Relaxed structures: amorphous SiO2/HfO2 with an oxide layer of 75% Pa and 25% Zr

Each slab has the added oxide between SiO2 below and HfO2 above. Learned potentials melted, quenched and relaxed it. DFT then relaxed only its middle, for up to 12 steps.

A slab (Hf24O115Pa6Si24Zr2), relaxed in r2SCAN:
171
Lattice="10.5 0 0 0 10.5 0 0 0 30" pbc="T T F"
O 8.393 4.509 5.391
O 8.244 7.063 5.381
O 7.973 9.884 5.465
O 0.347 5.81 5.602
O 7.394 2.097 5.733
O 5.726 4.216 5.866
O 3.001 4.612 5.895
Si 9.213 5.822 5.917
O 9.852 1.128 6.069
Si 8.248 0.815 6.242
Si 7.237 3.66 6.17
Si 8.273 8.459 6.222
O 0.649 3.451 6.312
Si 1.443 4.853 6.405
O 4.195 2.248 6.502
Si 4.308 3.884 6.589
O 9.821 8.393 6.659
Si 0.405 1.994 6.949
O 1.873 1.411 7.2
O 9.158 5.789 7.544
O 1.326 9.439 7.469
Si 3.43 1.327 7.59
O 7.431 8.527 7.638
O 3.8 10.243 7.694
O 7.784 0.582 7.795
O 7.485 3.846 7.782
O 1.698 5.361 7.936
Si 0.031 8.687 8.062
O 4.382 4.26 8.193
O 10.147 2.132 8.345
O 3.086 7.684 8.256
Si 2.68 9.255 8.317
Si 8.338 4.94 8.64
Si 7.905 9.722 8.676
Si 1.965 6.646 8.875
O 0.535 7.417 8.932
O 9.495 9.501 9.006
O 3.798 1.893 9.062
O 7.277 5.883 9.431
Si 4.348 3.324 9.562
O 9.344 4.193 9.692
Si 9.873 2.655 9.842
O 2.339 9.762 9.808
O 7.148 10.089 10.039
O 8.701 1.734 10.416
O 5.662 2.82 10.4
O 2.298 6.252 10.401
O 3.446 4.026 10.707
O 8.557 7.71 10.68
Si 7.205 6.797 10.773
O 0.662 2.492 10.852
O 5.853 7.738 10.904
Si 7.932 0.529 11.133
Si 2.01 9.416 11.338
O 0.642 8.539 11.409
Si 2.988 5.331 11.562
Si 9.544 8.551 11.658
Si 5.522 2.076 11.866
O 3.33 8.632 11.877
O 8.986 10.05 11.865
O 1.639 0.283 12.13
O 6.875 1.201 12.124
O 7.226 5.832 12.052
Si 4.689 7.739 12.064
O 4.272 6.166 12.152
O 4.29 1.123 12.27
Si 0.993 1.769 12.288
O 2.137 5.014 12.882
O 5.422 3.262 12.967
O 10.087 1.749 13.096
O 9.347 7.787 13.068
O 2.01 2.474 13.345
Zr 6.763 4.626 13.54
O 5.324 8.238 13.488
O 8.558 3.823 13.712
Zr 3.686 1.3 14.218
Si 9.344 2.521 14.298
Hf 1.736 4.204 14.681
O 0.353 5.708 14.875
O 7.098 6.184 14.896
Pa 9.265 6.984 14.904
O 5.532 0.78 15.039
O 8.339 1.531 15.059
O 3.059 10.109 15.084
O 10.484 3.07 15.395
O 6.076 3.85 15.401
Pa 5.355 8.887 15.498
O 10.408 8.853 15.619
O 3.073 2.621 15.656
O 3.337 7.665 15.92
O 7.603 9.022 15.889
Hf 6.708 2.132 16.148
O 2.743 4.998 16.233
Pa 1.904 9.062 16.686
Hf 6.766 5.393 16.817
O 8.757 6.503 16.83
O 8.014 3.79 16.88
O 5.611 7.128 17.115
O 4.942 9.661 17.246
Pa 9.073 9.779 17.222
O 0.386 0.304 17.428
O 5.183 1.99 17.52
Hf 9.794 3.146 17.473
Hf 3.725 6.249 17.476
O 8.338 1.346 17.636
Hf 3.45 3.244 17.609
O 5.028 4.655 17.652
O 0.228 8.166 18.013
O 1.232 2.743 18.086
O 0.008 4.964 18.145
O 2.69 10.402 18.145
O 2.803 7.761 18.436
Hf 9.541 6.706 18.719
Hf 4.574 0.478 18.788
O 2.786 4.841 18.836
O 8.298 8.415 18.772
O 7.504 5.841 18.853
O 6.586 0.044 19.089
Hf 1.327 1.001 19.316
O 3.298 1.963 19.329
O 8.911 3.184 19.383
Pa 6.373 8.113 19.788
O 9.733 0.237 19.866
Hf 1.148 4.497 19.885
Pa 7.921 1.346 20.044
O 4.46 9.448 20.17
O 6.505 2.88 20.277
O 4.946 6.75 20.251
Hf 7.702 4.641 20.439
Hf 2.767 8.222 20.382
O 9.789 5.617 20.468
O 1.509 9.763 20.533
O 0.824 2.583 20.65
O 1.658 6.513 20.7
O 6.97 9.228 21.371
O 7.279 6.611 21.461
O 9.516 8.032 21.743
O 8.818 3.774 21.914
O 3.796 4.391 22.031
O 6.427 1.009 22.14
Hf 10.221 9.921 22.105
O 3.813 1.011 22.191
O 9.134 1.113 22.169
O 6.324 4.456 22.15
O 3.863 7.861 22.155
O 1.042 4.483 22.374
Hf 0.372 6.48 22.357
Hf 5.304 2.737 22.527
Hf 10.472 2.681 22.634
Hf 5.41 6.271 22.557
O 1.114 0.825 22.699
O 1.135 8.428 22.904
Hf 5.21 9.95 22.87
Hf 7.985 7.692 23.229
O 6.009 8.219 23.359
Hf 7.896 4.384 23.552
O 9.289 6.117 23.564
Hf 7.764 1.071 23.705
Hf 2.59 4.486 23.677
O 8.724 9.592 23.667
Hf 2.689 1.207 23.838
Hf 2.83 7.833 23.814
O 6.657 2.823 24.035
O 3.937 2.807 24.067
O 4.015 6.099 24.076
O 6.859 6.058 24.054
O 1.56 6.242 24.118
O 9.133 2.74 24.187
O 1.459 2.816 24.239
O 3.391 9.788 24.262
O 6.147 0.128 24.445

A slab (Hf24O115Pa6Si24Zr2), relaxed in r2SCAN:
171
Lattice="10.5 0 0 0 10.5 0 0 0 30" pbc="T T F"
O 4.413 2.258 5.495
O 3.94 5.146 5.545
O 2.058 3.404 5.684
O 4.41 7.723 5.8
O 5.436 10.142 5.887
O 2.868 0.084 5.956
Si 3.628 3.621 6.029
O 1.858 6.798 5.955
O 9.622 7.086 6.003
Si 4.308 0.776 6.244
O 0.536 1.276 6.193
O 7.02 7.79 6.161
Si 3.434 6.524 6.281
O 0.703 9.109 6.374
O 10.113 3.799 6.525
Si 5.616 8.594 6.45
Si 0.883 2.815 6.613
O 7.891 5.193 6.634
Si 0.564 7.515 6.631
Si 1.424 10.497 6.693
Si 8.194 6.815 6.755
O 8.135 2.381 7.346
Si 8.693 3.921 7.298
O 3.928 3.719 7.618
O 4.317 1.161 7.836
O 3.536 6.479 7.891
O 1.507 2.741 8.13
O 5.439 8.671 8.067
O 0.491 7.145 8.228
O 1.609 0.13 8.315
O 8.406 7.182 8.335
O 6.822 0.281 8.364
Si 7.302 1.797 8.63
Si 4.563 2.6 8.573
O 6.127 2.892 8.67
O 8.848 4.271 8.859
Si 1.221 1.483 9.117
Si 6.03 9.64 9.218
Si 9.74 7.282 9.274
Si 3.583 6.216 9.456
O 5.18 6.013 9.581
O 2.743 4.909 9.925
O 9.729 8.754 9.918
O 10.495 0.839 10.013
O 3.996 2.536 10.036
O 6.6 8.263 10.087
O 7.811 1.759 10.19
Si 8.855 5.045 10.258
O 10.081 6.087 10.265
O 3.051 7.471 10.334
O 5.25 10.324 10.446
O 7.591 5.934 10.553
Si 6.224 6.759 10.562
O 1.663 2.535 10.665
Si 3.001 3.563 10.791
Si 10.444 9.88 10.84
O 1.498 9.456 11.098
O 9.157 3.926 11.323
O 6.382 3.633 11.394
Si 7.151 2.215 11.624
Si 2.627 8.396 11.586
O 5.572 6.217 12.003
O 3.876 4.041 12.109
O 3.906 9.18 12.217
O 9.606 9.998 12.198
Si 5.363 10.116 12.183
O 6.009 1.221 12.279
Si 5.44 4.591 12.335
O 6.597 9.071 12.477
Pa 10.307 3.015 12.714
O 9.409 6.914 12.734
O 1.045 4.774 12.76
O 8.219 2.15 12.855
O 2.133 7.608 12.934
Zr 8.392 8.658 13.27
O 6.06 4.402 13.804
O 4.88 10.447 13.902
Pa 0.461 6.399 13.962
O 9.436 4.454 14.254
O 0.629 2.303 14.369
O 10.226 8.447 14.581
O 7.735 10.07 14.663
Pa 6.233 1.576 14.821
Pa 3.522 8.798 14.806
O 7.696 7.253 14.938
Hf 7.487 5.095 15.122
O 2.074 10.086 15.334
O 7.483 2.969 15.549
O 4.475 2.628 15.664
O 2.211 7.27 15.711
O 5.131 8.123 15.756
Zr 0.058 9.971 15.842
O 1.014 5.022 15.859
O 9.572 1.199 16.131
Hf 7.075 8.902 16.164
Pa 10.354 3.243 16.261
O 5.88 0.271 16.399
O 6.02 5.382 16.383
O 8.842 4.89 16.838
O 1.959 2.354 16.89
Si 3.522 2.914 16.941
O 8.938 9.336 16.941
O 3.433 4.511 17.423
Hf 1.908 6.083 17.41
O 0.615 10.219 17.854
O 4.022 1.91 18.147
O 0.296 7.2 18.148
O 10.222 2.214 18.217
Pa 5.338 5.814 18.238
O 3.529 7.107 18.221
O 6.748 9.298 18.155
Hf 9.074 0.465 18.311
O 7.356 1.509 18.303
O 7.418 6.832 18.341
O 3.725 9.9 18.317
O 0.639 4.669 18.537
Hf 5.511 0.413 18.641
Hf 2.223 0.762 18.576
Hf 9.229 5.84 18.596
O 6.102 4.185 19.115
O 9.024 9.507 19.723
O 8.855 4.286 19.805
Hf 7.241 8.291 19.847
Hf 7.279 2.812 19.894
Hf 0.134 3.176 19.91
Hf 0.364 8.395 19.883
Hf 3.646 8.45 19.872
O 1.941 9.677 20.014
O 1.744 1.904 20.128
O 5.451 6.94 20.19
O 5.459 9.476 20.171
O 5.716 1.614 20.303
O 9.084 1.726 20.321
O 9.102 7.044 20.31
O 1.954 7.127 20.345
O 0.244 2.944 21.966
O 3.746 2.942 21.964
O 7.246 2.942 21.964
O 0.245 8.195 21.974
O 3.744 8.193 21.968
O 7.25 8.191 21.971
O 0.247 0.417 22.163
O 3.748 0.416 22.161
O 7.251 0.415 22.164
O 0.247 5.669 22.166
O 3.746 5.668 22.165
O 7.249 5.667 22.164
Hf 1.998 1.531 22.449
Hf 5.5 1.53 22.448
Hf 8.999 1.531 22.451
Hf 1.997 6.783 22.457
Hf 5.498 6.78 22.455
Hf 8.998 6.783 22.458
Hf 3.747 4.193 23.55
Hf 0.246 4.195 23.552
Hf 7.247 4.193 23.55
Hf 0.247 9.447 23.556
Hf 3.748 9.446 23.553
Hf 7.249 9.445 23.555
O 1.999 2.9 23.92
O 5.497 2.901 23.918
O 8.995 2.899 23.923
O 8.995 8.15 23.932
O 2.003 8.152 23.928
O 5.495 8.152 23.923
O 1.997 0.093 23.976
O 5.499 0.093 23.975
O 9 0.092 23.979
O 1.996 5.341 23.98
O 5.497 5.341 23.978
O 8.997 5.34 23.98

A slab (Hf24O115Pa6Si24Zr2), relaxed in r2SCAN:
171
Lattice="10.5 0 0 0 10.5 0 0 0 30" pbc="T T F"
O 0.461 9.756 5.318
O 0.655 1.933 5.423
O 9.621 7.134 5.513
O 3.019 0.403 5.75
O 9.746 4.379 5.817
Si 1.363 0.512 5.927
Si 9.87 8.713 6.011
O 8.379 9.39 6.001
Si 10.28 2.947 6.408
O 5.738 10.232 6.43
Si 9.252 5.818 6.46
Si 4.124 10.233 6.808
O 8.962 2.128 6.946
O 7.651 5.815 6.866
O 4.944 6.432 6.944
O 3.642 8.702 6.868
Si 7.14 9.61 7.058
O 2.16 6.698 7.407
O 1.25 0.537 7.543
O 0.056 8.493 7.464
Si 3.674 7.267 7.579
O 0.745 3.134 7.723
Si 6.43 6.566 7.658
O 6.796 8.162 7.722
O 10.139 5.967 7.817
Si 0.728 7.141 8.059
O 7.773 0.113 8.171
O 4.055 0.388 8.301
Si 8.644 1.46 8.398
Si 0.999 1.764 8.58
O 10.072 1.295 9.189
O 6.143 5.999 9.18
O 3.961 7.389 9.174
O 2.238 1.749 9.624
O 7.882 2.316 9.586
O 0.882 7.502 9.623
Si 3.267 0.455 9.727
Si 5.055 6.721 10.132
O 2.351 9.673 10.071
Si 1.35 8.58 10.743
O 4.432 0.611 10.852
O 5.8 7.808 11.021
O 4.126 5.813 11.104
Si 8.011 2.199 11.211
O 0.091 9.345 11.43
O 8.855 0.925 11.771
O 6.457 2.199 11.756
O 2.167 7.665 11.8
O 8.651 3.439 12.038
O 7.961 9.041 12.003
Si 5.096 1.341 12.127
O 8.118 5.988 12.184
Si 9.289 9.906 12.232
Si 3.288 6.62 12.261
O 3.978 2.392 12.68
O 0.053 5.215 12.739
Si 8.979 4.824 12.838
Pa 6.751 7.507 12.897
O 1.462 3.057 13.037
O 2.683 5.394 13.157
O 4.313 7.27 13.3
O 5.687 0.56 13.432
O 2.249 0.459 13.51
Si 2.619 2.019 13.514
Si 1.31 4.594 13.526
O 6.152 5.503 13.781
O 9.586 9.882 13.865
O 8.275 7.679 14.297
O 8.768 4.435 14.46
Pa 6.883 2.071 14.59
O 1.691 8.683 14.911
Si 8.909 8.951 15.021
O 2.81 2.241 15.115
O 1.266 4.803 15.125
Pa 4.669 5.63 15.056
O 8.66 1.487 15.226
O 5.571 3.467 15.215
O 5.837 7.79 15.152
Zr 2.35 10.491 15.545
Si 9.032 4.322 16.088
O 9.844 8.204 16.13
O 4.262 9.939 16.066
O 3.636 7.292 16.191
Si 4.845 8.411 16.227
O 7.989 9.683 16.167
O 6.246 1.344 16.503
Pa 1.353 7.42 16.489
O 10.172 3.219 16.57
O 7.698 3.464 16.569
O 3.773 4.206 16.613
Zr 1.915 3.421 16.68
O 5.783 5.615 17
O 1.714 1.305 17.059
O 9.15 5.567 17.071
Hf 5.672 3.608 17.424
O 1.82 9.29 17.377
Pa 8.85 1.493 17.47
O 1.76 5.645 17.473
O 5.509 8.492 17.717
Hf 8.726 8.682 17.909
O 10.032 10.307 17.882
Pa 5.337 0.254 18.23
O 4.466 2.195 18.399
O 10.325 7.487 18.511
O 7.077 2.231 18.643
O 7.492 10.256 18.675
Hf 1.373 0.346 18.844
O 2.09 3.384 18.758
O 7.575 7.25 18.762
O 3.612 7.235 18.921
O 10.366 1.922 19.015
Hf 5.657 6.498 18.959
O 3.488 10.333 19.098
Hf 8.911 5.65 19.179
O 6.92 4.769 19.258
O 4.399 4.652 19.357
Hf 2.471 5.527 19.378
O 0.39 5.22 19.582
O 9.179 9.18 20.164
Hf 3.607 2.877 20.29
O 1.583 9.363 20.261
O 5.547 9.651 20.332
Hf 7.239 3.029 20.449
Hf 0.51 3.345 20.374
O 9.019 3.907 20.395
Hf 3.632 8.571 20.412
Hf 0.204 7.878 20.455
O 1.956 1.642 20.726
Hf 7.504 9.935 20.769
O 8.375 1.307 20.898
O 5.43 2.015 20.898
O 9.08 6.688 20.936
O 2.051 6.969 20.895
O 5.276 7.045 20.859
O 2.261 4.265 21.01
O 0.182 2.93 22.537
O 3.68 2.931 22.534
O 7.181 2.932 22.534
O 0.185 8.182 22.53
O 3.683 8.181 22.532
O 7.185 8.183 22.531
O 0.182 0.403 22.73
O 3.682 0.404 22.727
O 7.184 0.406 22.729
O 0.179 5.654 22.731
O 3.683 5.654 22.73
O 7.18 5.654 22.729
Hf 1.931 1.518 23.018
Hf 5.433 1.519 23.016
Hf 8.934 1.519 23.02
Hf 1.931 6.768 23.014
Hf 5.432 6.77 23.015
Hf 8.93 6.768 23.017
Hf 0.181 4.182 24.12
Hf 3.681 4.182 24.119
Hf 7.179 4.182 24.119
Hf 0.182 9.43 24.118
Hf 3.682 9.432 24.116
Hf 7.183 9.433 24.116
O 1.932 0.077 24.544
O 5.431 0.078 24.541
O 8.931 0.079 24.546
O 1.932 2.886 24.491
O 5.431 2.886 24.489
O 8.933 2.887 24.491
O 1.931 5.328 24.542
O 5.431 5.328 24.543
O 8.928 5.328 24.545
O 1.931 8.136 24.485
O 5.434 8.138 24.487
O 8.932 8.137 24.488

A slab (Hf24O115Pa6Si24Zr2), relaxed in r2SCAN:
171
Lattice="10.5 0 0 0 10.5 0 0 0 30" pbc="T T F"
O 3.448 8.718 5.403
O 6.03 9.548 5.533
O 0.634 7.739 5.558
O 8.596 8.468 5.892
O 4.009 0.845 6
Si 2.166 7.961 6.129
Si 4.506 9.771 6.115
O 7.993 0.663 6.165
O 9.42 3.087 6.283
Si 7.485 9.611 6.306
O 9.349 5.873 6.375
O 2.666 6.396 6.355
Si 9.773 7.464 6.448
O 10.472 0.589 6.549
O 3.148 3.468 6.467
Si 9.185 1.55 6.843
Si 3.411 1.947 7.062
Si 9.834 4.478 7.088
Si 2.521 4.906 7.063
O 0.948 4.583 7.237
O 1.863 9.152 7.244
Si 1.078 0.036 7.605
O 2.069 1.305 7.72
O 4.611 9.432 7.712
O 7.209 9.273 7.869
O 10.144 7.732 8.024
O 8.902 1.745 8.443
O 4.399 2.02 8.36
O 3.348 5.159 8.421
O 9.188 4.302 8.577
Si 5.838 8.989 8.667
O 0.243 10.16 8.945
O 5.655 7.423 9.055
Si 0.014 8.596 9.343
Si 9.026 2.97 9.49
Si 3.681 2.096 9.913
O 1.285 7.877 10.034
O 5.918 9.862 9.99
Si 3.434 5.104 10.051
O 2.111 1.728 10.235
O 10.279 2.764 10.449
O 7.703 3.111 10.404
O 3.909 3.618 10.401
Si 5.905 6.766 10.533
O 9.372 8.683 10.493
O 2.019 5.463 10.719
O 6.978 5.584 10.807
O 4.451 6.14 10.794
O 4.416 1.109 10.926
Si 0.821 1.811 11.235
Si 1.355 6.825 11.279
Si 6.521 9.607 11.45
O 0.092 0.353 11.5
O 6.593 7.931 11.526
Si 7.267 4.128 11.576
O 7.909 10.389 11.64
Si 9.414 9.794 11.73
O 10.385 6.392 11.783
O 6.008 3.514 12.335
Si 4.241 0.544 12.429
O 2.13 7.538 12.49
O 8.391 4.585 12.636
O 5.534 10.084 12.598
O 1.168 2.444 12.665
O 2.958 10.085 12.683
Pa 8.683 6.694 12.921
O 9.463 8.863 13.071
O 4.356 1.777 13.427
Si 2.84 8.627 13.452
Si 5.306 3.044 13.724
O 4.3 8.088 13.836
O 9.787 0.819 14.181
O 4.325 4.251 14.162
O 7.219 6.768 14.396
O 7.253 9.877 14.599
O 9.783 6.68 14.744
Pa 0.705 2.348 14.782
O 1.877 8.835 14.782
O 6.382 2.678 14.86
O 2.354 1.285 15.209
Zr 5.677 8.621 15.189
O 1.907 4.054 15.405
Si 3.428 4.632 15.439
O 3.097 6.227 15.434
Pa 9.064 9.869 15.404
O 9.32 3.275 15.451
O 4.492 10.075 15.832
Pa 1.322 6.921 16.216
Zr 7.669 2.768 16.35
Hf 2.654 10.185 16.397
Pa 8.281 6.381 16.487
O 7.715 8.322 16.473
O 0.405 0.533 16.588
O 8.354 0.916 16.83
O 4.219 4.281 16.795
O 5.217 7.607 16.811
O 7.038 4.674 16.913
O 10.211 5.281 16.903
O 10.216 8.102 16.919
O 2.47 8.282 17.251
O 3.232 0.349 18.296
O 6.353 2.656 18.447
O 8.926 3.089 18.384
Hf 5.324 4.592 18.37
Pa 10.055 1.092 18.483
O 1.002 2.933 18.62
O 6.503 6.418 18.627
O 8.839 9.696 18.649
O 9.031 6.446 18.708
O 1.111 6.459 18.681
Hf 5.084 7.914 18.727
Hf 10.342 4.662 18.839
O 0.845 9.842 18.837
O 5.895 9.889 18.841
Hf 4.913 1.252 19.132
Hf 10.175 8.178 19.087
O 4.024 6.03 19.15
O 3.996 3.193 19.274
O 3.508 8.365 20.004
Hf 7.664 2.948 20.136
O 8.728 1.173 20.21
Hf 2.289 2.783 20.205
Hf 2.414 6.577 20.189
Hf 7.501 9.839 20.167
Hf 2.352 10.013 20.156
Hf 7.687 6.358 20.258
O 8.944 4.6 20.412
O 6.33 4.581 20.517
O 1.013 1.184 20.613
O 1.37 4.67 20.56
O 6.268 8.055 20.617
O 8.78 8.138 20.576
O 3.586 1.086 20.651
O 6.287 1.201 20.673
O 1.058 8.136 20.688
O 2.205 2.902 22.31
O 7.455 2.892 22.311
O 2.207 6.391 22.305
O 7.456 6.394 22.308
O 2.207 9.894 22.309
O 7.458 9.888 22.311
O 4.93 2.892 22.504
O 10.178 2.897 22.502
O 4.932 6.392 22.501
O 10.181 6.394 22.498
O 4.931 9.891 22.501
O 10.183 9.897 22.504
Hf 0.795 1.147 22.794
Hf 6.046 1.141 22.795
Hf 0.798 4.646 22.791
Hf 6.046 4.643 22.794
Hf 0.798 8.143 22.789
Hf 6.05 8.141 22.794
Hf 3.461 2.893 23.893
Hf 8.712 2.894 23.894
Hf 3.462 6.391 23.89
Hf 8.715 6.392 23.892
Hf 3.463 9.89 23.892
Hf 8.713 9.892 23.893
O 2.169 1.149 24.263
O 4.609 1.14 24.317
O 7.418 1.143 24.264
O 9.859 1.145 24.319
O 2.17 4.649 24.267
O 4.612 4.642 24.318
O 7.421 4.646 24.264
O 9.862 4.644 24.317
O 2.171 8.143 24.261
O 4.611 8.141 24.318
O 7.422 8.143 24.268
O 9.863 8.142 24.314

A slab (Hf24O115Pa6Si24Zr2), relaxed in r2SCAN:
171
Lattice="10.5 0 0 0 10.5 0 0 0 30" pbc="T T F"
O 6.463 9.793 5.426
O 0.962 0.732 5.48
O 8.982 10.395 5.487
O 3.79 0.089 5.708
O 9.45 2.54 5.728
O 8.366 7.775 5.664
O 7.145 3.904 5.807
O 9.337 5.275 6.037
Si 7.912 9.303 6.005
Si 9.97 1.032 6.088
O 4.889 5.607 6.111
O 4.597 8.189 6.155
Si 2.286 0.317 6.344
Si 5.062 9.721 6.264
O 4.737 3.018 6.35
Si 8.681 3.822 6.375
Si 5.747 4.28 6.542
Si 9.066 6.73 6.719
Si 4.341 6.861 7.015
O 0.046 7.358 7.049
O 1.889 9.407 7.056
O 2.49 1.681 7.218
O 2.732 6.909 7.361
Si 3.699 2.698 7.54
Si 1.471 7.931 7.613
O 7.829 9.237 7.639
O 9.979 0.842 7.703
O 5.452 10.163 7.804
O 8.748 3.639 7.995
O 8.011 6.479 7.979
O 3.157 4.156 8.08
O 6.177 4.528 8.093
O 5.326 6.929 8.325
O 0.675 4.201 8.719
Si 6.609 5.971 8.7
Si 6.807 9.943 8.694
O 4.516 2.015 8.759
O 7.74 0.718 9.148
Si 9.366 0.777 9.207
O 1.363 8.224 9.188
Si 9.745 3.706 9.261
Si 2.13 4.314 9.373
O 9.78 2.202 9.926
O 9.98 9.964 9.986
O 6.359 9.283 10.133
O 2.933 0.478 10.155
Si 3.744 1.882 10.162
O 6.866 5.885 10.244
O 2.608 3.084 10.365
O 9.563 4.877 10.37
O 1.774 5.572 10.37
Si 0.488 8.749 10.42
O 10.307 7.383 11
Si 0.26 5.797 11.066
O 4.846 1.974 11.32
O 1.482 9.304 11.607
Si 2.849 10.227 11.601
Si 5.804 9.076 11.701
Si 6.499 6.006 11.807
O 4.184 9.365 11.777
O 5.899 7.482 12.05
O 5.458 4.8 12.165
O 0.31 5.269 12.575
O 7.875 5.798 12.626
O 2.648 0.95 12.659
O 10.339 0.827 12.937
O 6.512 9.935 12.857
O 7.061 2.059 13.194
Pa 5.268 2.91 13.154
Pa 1.015 2.32 13.326
Zr 9.28 5.73 13.958
O 2.449 3.546 14.128
O 10.19 7.498 14.274
O 2.18 8.55 14.354
Pa 0.296 9.533 14.388
Hf 7.177 0.497 14.503
O 9.906 3.731 14.49
O 8.562 9.494 14.48
O 6.215 4.09 14.625
O 5.204 1.175 14.777
O 1.421 0.887 14.97
O 7.884 6.43 15.396
O 8.755 1.564 15.484
Si 9.459 2.954 15.898
O 3.982 5.48 15.886
O 4.42 9.052 15.89
Pa 3.021 7.544 16.013
Hf 2.422 4.213 16.119
Pa 3.583 0.542 16.154
Zr 8.258 8.351 16.174
O 3.414 2.542 16.472
Pa 6.47 4.808 16.474
O 1.396 6.05 16.482
O 10.123 9.247 16.499
O 6.886 9.86 16.555
O 0.479 2.989 16.654
O 8.439 3.938 16.678
O 2.136 9.474 16.819
O 5.944 2.917 17.453
O 6.937 6.37 17.712
O 4.627 0.389 18.155
O 2.925 7.352 18.179
O 8.14 8.548 18.225
Hf 0.764 9.854 18.24
O 2.074 1.071 18.286
O 2.38 4.325 18.257
O 10.036 1.031 18.47
O 5.153 5.057 18.629
Hf 6.4 9.74 18.571
Hf 0.879 2.709 18.747
O 10.354 4.587 18.674
Hf 1.179 6.175 18.667
O 0.18 7.916 18.684
O 5.458 7.907 18.873
Si 6.278 2.621 18.981
O 7.067 1.181 19.056
Si 6.095 6.361 19.184
O 7.398 3.591 19.621
Hf 3.48 0.827 19.837
O 2.378 9.562 19.79
Hf 3.632 4.464 19.931
O 7.586 6.348 20.034
Hf 3.685 8.004 19.995
Hf 9.001 8.046 19.976
Hf 8.844 0.848 20.079
O 5.018 2.615 20.087
Hf 8.95 4.667 20.078
O 2.436 2.713 20.189
O 2.462 6.117 20.258
O 7.653 9.658 20.295
O 10.016 2.729 20.44
O 4.884 9.803 20.45
O 10.188 9.801 20.4
O 10.176 6.308 20.516
O 5.034 6.272 20.573
O 3.792 1.002 22.135
O 9.045 1.008 22.121
O 3.793 4.492 22.142
O 9.046 4.504 22.121
O 3.795 7.99 22.134
O 9.048 8.002 22.118
O 1.07 1.004 22.33
O 6.316 1.004 22.318
O 1.071 4.502 22.333
O 6.318 4.502 22.324
O 1.073 8.005 22.325
O 6.319 8 22.314
Hf 5.198 2.752 22.62
Hf 10.455 2.754 22.613
Hf 5.201 6.25 22.619
Hf 10.456 6.254 22.609
Hf 5.202 9.75 22.612
Hf 10.457 9.754 22.61
Hf 2.538 1 23.721
Hf 7.786 1.005 23.703
Hf 2.536 4.499 23.726
Hf 7.79 4.505 23.706
Hf 2.538 7.999 23.719
Hf 7.789 8.004 23.701
O 3.829 2.744 24.099
O 1.386 2.751 24.15
O 6.637 2.754 24.14
O 9.077 2.758 24.078
O 3.828 6.249 24.094
O 1.385 6.254 24.146
O 6.638 6.257 24.14
O 9.078 6.258 24.073
O 3.829 9.745 24.082
O 1.387 9.752 24.147
O 6.638 9.754 24.133
O 9.077 9.755 24.07
